Relaxed surfaces of Ga2SnMgN4 (I-4)

Miller indices refer to the conventional cell with roughly a = 4.7 Å, c = 9.3 Å. A slab's termination, or an adsorbate's site, needn't be the most stable one. Unless it was free, the lattice is the bulk crystal's, which may come from another functional.

A (102) slab (14 Ga, 7 Mg, 28 N and 7 Sn atoms), relaxed in r2SCAN with the first 24 atoms held:
56
Lattice="4.6586 0 0 0 13.134 0 0 0 24.3086" pbc="T T F"
N 1.167 0.061 10.443
Ga 2.329 1.631 10.51
N 1.263 3.269 10.509
Ga 2.329 4.915 10.51
Mg 2.329 8.198 10.51
N 1.067 9.839 10.506
Sn 2.329 11.482 10.51
N 1.163 6.489 10.582
N 3.396 1.619 12.148
N 3.496 4.976 12.085
Sn 0 3.262 12.152
Ga 0 6.546 12.152
N 3.592 8.184 12.151
Ga 0 9.829 12.152
N 3.492 11.404 12.223
Mg 0 13.113 12.152
N 1.167 9.891 13.727
Ga 2.329 1.61 13.793
Mg 2.329 4.893 13.793
N 1.067 6.534 13.79
Sn 2.329 8.177 13.793
Ga 2.329 11.46 13.793
N 1.263 13.098 13.792
N 1.163 3.185 13.865
N 1.247 3.371 7.137
N 1.3 6.57 7.249
N 1.059 13.113 7.192
N 1.161 9.79 7.274
Mg 2.197 11.453 7.269
Sn 2.145 1.616 7.381
Ga 2.145 4.935 7.475
Ga 2.104 8.264 7.491
Mg 4.657 3.272 8.826
N 3.511 8.283 8.801
Ga 0.021 9.876 8.788
N 3.58 11.495 8.829
Ga 0.008 13.103 8.839
N 3.527 1.57 8.925
N 3.443 4.919 8.872
Sn 4.646 6.59 8.85
N 3.503 1.674 15.409
Ga 4.643 6.526 15.444
N 3.428 11.438 15.418
Ga 0.013 3.212 15.471
N 3.616 4.875 15.473
N 3.507 8.075 15.511
Mg 4.647 9.801 15.534
Sn 0.013 13.089 15.482
Ga 2.1 11.391 16.838
Sn 2.137 4.869 16.906
Ga 2.132 8.205 16.857
Mg 2.212 1.556 17.027
N 1.158 6.607 17.033
N 1.093 3.208 17.097
N 1.296 9.776 17.125
N 1.213 12.989 17.126

A (100) slab (10 Ga, 5 Mg, 20 N and 5 Sn atoms), relaxed in r2SCAN:
40
Lattice="4.6586 0 0 0 9.2571 0 0 0 26.1627" pbc="T T F"
N 1.863 2.085 7.467
N 2.744 2.918 7.523
Sn 2.634 9.064 8.188
Mg 4.638 2.369 8.429
Ga 2.082 4.786 8.449
Ga 0.284 6.679 8.524
N 3.499 5.733 9.468
N 1.106 8.156 9.475
N 3.53 1.125 9.641
N 1.198 3.481 9.666
Ga 2.335 2.257 10.721
Mg 2.35 6.977 10.719
Ga 0.032 9.254 10.7
Sn 4.619 4.608 10.836
N 1.183 1.128 11.809
N 3.368 3.424 11.941
N 3.61 8.097 11.897
N 1.171 5.81 12.016
Mg 0 2.257 13.081
Ga 2.329 4.621 13.081
Ga 0 6.963 13.081
Sn 2.329 9.229 13.081
N 3.487 5.81 14.147
N 1.29 3.424 14.221
N 1.048 8.097 14.266
N 3.475 1.128 14.354
Sn 0.04 4.608 15.327
Ga 2.323 2.257 15.442
Mg 2.309 6.977 15.444
Ga 4.626 9.254 15.463
N 1.129 1.125 16.522
N 3.461 3.481 16.497
N 1.159 5.733 16.695
N 3.553 8.156 16.688
Ga 4.375 6.679 17.639
Mg 0.021 2.369 17.734
Ga 2.577 4.786 17.714
Sn 2.025 9.064 17.975
N 1.914 2.918 18.64
N 2.795 2.085 18.696

A (110) slab (8 Ga, 4 Mg, 16 N and 4 Sn atoms), relaxed in r2SCAN with the first 16 atoms held:
32
Lattice="5.6811 0 0 -1.8609 5.3676 0 0 0 25.9881" pbc="T T F"
Ga 0 0 10.525
Sn 1.91 2.684 10.525
N 1.959 4.754 10.454
N -0.03 1.96 10.596
N -0.956 4.637 12.104
Mg 2.841 0 12.172
N 2.897 2.068 12.24
Ga -0.93 2.684 12.172
N 0.049 2.07 13.748
Sn 0 0 13.819
Ga 1.91 2.684 13.819
N 1.88 4.643 13.89
N 2.815 1.953 15.398
Ga 2.841 0 15.466
Mg -0.93 2.684 15.466
N -0.874 4.752 15.534
N 0.052 2.034 7.097
Sn 5.626 0.041 7.276
N 1.884 4.629 7.27
Ga 1.702 2.778 7.45
N 2.82 1.946 8.776
Mg 4.737 2.67 8.839
Ga 2.838 0.003 8.866
N -0.855 4.723 8.931
N 1.97 4.748 17.046
N -0.013 1.939 17.195
Sn 1.906 2.679 17.161
Ga -1.851 5.361 17.176
Ga 4.559 2.821 18.497
N -0.868 4.623 18.632
Mg 2.786 0.075 18.698
N 2.924 2.043 18.802

A (001) slab (6 Ga, 3 Mg, 12 N and 3 Sn atoms), relaxed in r2SCAN with the first 8 atoms held:
24
Lattice="4.6586 0 0 0 4.6586 0 0 0 27.0449" pbc="T T F"
Sn 0 0 11.789
Ga 2.329 2.329 11.789
N 1.263 1.163 12.949
N 3.396 3.496 12.949
Ga 2.329 0 14.103
Mg 0 2.329 14.103
N 3.492 1.067 15.256
N 1.167 3.592 15.256
Sn 2.329 2.329 6.935
Ga 0 0 7.339
N 1.103 1.202 8.337
N 3.555 3.457 8.337
Mg 2.329 0 9.464
Ga 0 2.329 9.474
N 3.496 1.261 10.642
N 1.163 3.398 10.642
Ga 0 0 16.38
Sn 2.329 2.329 16.439
N 1.021 1.11 17.587
N 3.637 3.549 17.587
Mg 2.329 0 18.786
Ga 0 2.329 18.757
N 2.743 1.854 19.64
N 1.915 2.804 19.64

A (110) slab (16 Ga, 8 Mg, 32 N and 8 Sn atoms), relaxed in r2SCAN:
64
Lattice="6.5882 0 0 0 9.2571 0 0 0 27.6381" pbc="T T F"
N 1.699 1.088 7.046
N 4.82 1.133 7.259
Ga 3.239 0.213 7.496
Sn 6.572 0.24 7.453
Mg 1.683 2.559 8.597
Ga 4.892 2.519 8.775
N 6.513 3.457 8.783
N 3.225 8.02 8.777
N 3.357 3.532 8.918
N 0.006 7.974 8.867
Mg 4.887 6.853 8.987
Ga 1.634 7.067 9.159
N 5.015 1.135 10.401
N 1.57 1.131 10.511
Ga 3.304 4.547 10.464
Sn 6.574 4.533 10.463
N 1.7 5.753 10.462
Sn 3.309 0.034 10.58
Ga 6.567 0.022 10.583
N 4.878 5.739 10.638
Ga 1.641 2.292 12.126
Mg 4.942 2.302 12.141
N 3.215 3.439 12.113
N 6.522 8.055 12.095
N 0.075 3.443 12.244
Mg 1.644 6.89 12.221
Ga 4.946 6.893 12.19
N 3.362 8.049 12.236
N 1.714 1.121 13.706
Ga 0.003 4.591 13.812
Sn 3.294 4.592 13.816
N 5.011 5.757 13.777
Sn 0 9.22 13.823
Ga 3.291 9.219 13.826
N 4.871 1.128 13.861
N 1.58 5.75 13.932
Mg 1.65 2.262 15.417
Ga 4.937 2.264 15.448
N 6.52 3.421 15.402
N 3.219 8.071 15.395
N 3.36 3.426 15.543
Ga 1.653 6.921 15.512
Mg 4.94 6.93 15.497
N 0.079 8.067 15.525
N 5.005 1.111 17.001
Ga 3.316 4.65 17.055
Sn 6.573 4.663 17.058
N 1.724 5.76 17.127
N 1.594 1.124 17.176
N 4.868 5.763 17.237
Sn 3.309 9.162 17.175
Ga 6.578 9.175 17.174
Ga 1.661 2.438 18.479
Mg 4.996 2.225 18.651
N 6.525 8.16 18.72
N 3.288 3.345 18.771
N 0.069 3.391 18.861
Ga 4.99 7.147 18.863
N 3.369 8.086 18.855
Mg 1.611 7.187 19.041
Ga 0.056 4.841 20.142
Sn 3.311 4.868 20.185
N 5.062 5.762 20.379
N 1.595 5.717 20.592
